Relaxed structures: P42/mnm TiO2(110) on Fd-3m Si(111)

4 cells of TiO2(110) on 6 of Si(111), with [1-10] along [1-21]; the film is strained by +2.5% and −2.6% in the plane and +0.6% along its normal. The learned potential PET-MAD placed the film on the substrate, for up to three pairs of terminations. DFT then relaxed up to 6 Å on each side of the interface, with the rest of the substrate held and the rest of the film rigid, and the same atoms of each slab alone.

The strained slab of P42/mnm TiO2(110) alone (96 O and 48 Ti atoms), relaxed in r2SCAN+rVV10:
144
Lattice="0 6.6516 0 -11.5209 0 0 0 0 32" pbc="T T F"
O -9.601 2.282 6.564
O -6.721 2.282 6.564
O -3.841 2.281 6.565
O -0.961 2.281 6.565
O -11.041 0.202 7.688
O -8.161 0.201 7.687
O -5.282 0.201 7.687
O -2.401 0.202 7.688
Ti -11.041 2.296 7.66
Ti -8.161 2.288 7.66
Ti -5.28 2.29 7.66
Ti -2.4 2.3 7.66
O -11.042 4.366 7.679
O -8.161 4.365 7.679
O -5.28 4.365 7.679
O -2.401 4.366 7.679
Ti -9.602 5.612 7.999
Ti -6.722 5.61 7.999
Ti -3.842 5.615 7.999
Ti -0.962 5.618 7.999
O -9.602 2.28 9.124
O -6.721 2.28 9.124
O -3.841 2.281 9.124
O -0.961 2.281 9.124
O -9.602 5.595 9.821
O -6.722 5.595 9.821
O -3.842 5.596 9.821
O -0.962 5.596 9.821
Ti -9.602 2.17 10.991
Ti -6.722 2.168 10.992
Ti -3.842 2.169 10.992
Ti -0.962 2.169 10.992
O -11.042 0.952 11.091
O -8.162 0.952 11.091
O -5.282 0.952 11.091
O -2.402 0.952 11.091
O -11.042 3.595 11.106
O -8.162 3.595 11.107
O -5.282 3.595 11.107
O -2.402 3.595 11.107
Ti -11.043 5.44 11.175
Ti -8.163 5.439 11.175
Ti -5.282 5.439 11.175
Ti -2.402 5.44 11.175
O -9.603 5.601 12.378
O -6.722 5.601 12.378
O -3.842 5.601 12.378
O -0.962 5.601 12.378
O -9.602 2.276 13.086
O -6.722 2.276 13.086
O -3.842 2.276 13.086
O -0.962 2.276 13.086
O -11.043 0.25 14.363
O -8.162 0.25 14.363
O -5.282 0.25 14.363
O -2.402 0.25 14.363
Ti -11.043 2.276 14.363
Ti -8.162 2.276 14.363
Ti -5.282 2.276 14.363
Ti -2.402 2.276 14.363
O -11.043 4.301 14.363
O -8.162 4.301 14.363
O -5.282 4.301 14.363
O -2.402 4.301 14.363
Ti -9.602 5.601 14.363
Ti -6.722 5.601 14.363
Ti -3.842 5.601 14.363
Ti -0.962 5.601 14.363
O -9.603 2.276 15.64
O -6.722 2.276 15.64
O -3.842 2.276 15.64
O -0.962 2.276 15.64
O -9.602 5.602 16.349
O -6.722 5.602 16.349
O -3.842 5.602 16.349
O -0.962 5.602 16.349
O -11.043 0.975 17.626
O -8.162 0.975 17.626
O -5.282 0.975 17.626
O -2.402 0.975 17.626
Ti -9.602 2.276 17.626
Ti -6.722 2.276 17.626
Ti -3.842 2.276 17.626
Ti -0.962 2.276 17.626
O -11.043 3.576 17.626
O -8.162 3.576 17.626
O -5.282 3.576 17.626
O -2.402 3.576 17.626
Ti -11.043 5.601 17.626
Ti -8.162 5.601 17.626
Ti -5.282 5.601 17.626
Ti -2.402 5.601 17.626
O -9.603 5.601 18.903
O -6.722 5.601 18.903
O -3.842 5.601 18.903
O -0.962 5.601 18.903
O -9.602 2.276 19.612
O -6.722 2.276 19.612
O -3.842 2.276 19.612
O -0.962 2.276 19.612
Ti -11.042 2.276 20.813
Ti -8.162 2.276 20.813
Ti -5.281 2.276 20.813
Ti -2.401 2.276 20.813
O -11.044 0.279 20.904
O -8.164 0.279 20.904
O -5.284 0.279 20.904
O -2.403 0.279 20.904
O -11.045 4.271 20.904
O -8.165 4.271 20.904
O -5.284 4.271 20.904
O -2.404 4.271 20.904
Ti -9.585 5.601 21.012
Ti -6.704 5.601 21.012
Ti -3.824 5.601 21.012
Ti -0.944 5.601 21.012
O -9.603 2.276 22.165
O -6.723 2.276 22.165
O -3.843 2.276 22.165
O -0.963 2.276 22.165
O -9.602 5.602 22.884
O -6.722 5.602 22.884
O -3.842 5.602 22.884
O -0.962 5.602 22.884
Ti -9.596 2.276 23.983
Ti -6.716 2.276 23.983
Ti -3.836 2.276 23.983
Ti -0.956 2.276 23.983
O -11.039 1.029 24.306
O -8.159 1.029 24.306
O -5.279 1.029 24.306
O -2.398 1.029 24.306
O -11.038 3.516 24.304
O -8.158 3.516 24.304
O -5.277 3.516 24.304
O -2.397 3.516 24.304
Ti -11.028 5.606 24.345
Ti -8.148 5.606 24.345
Ti -5.268 5.606 24.345
Ti -2.388 5.606 24.345
O -9.595 5.598 25.44
O -6.715 5.598 25.44
O -3.834 5.598 25.44
O -0.954 5.598 25.44
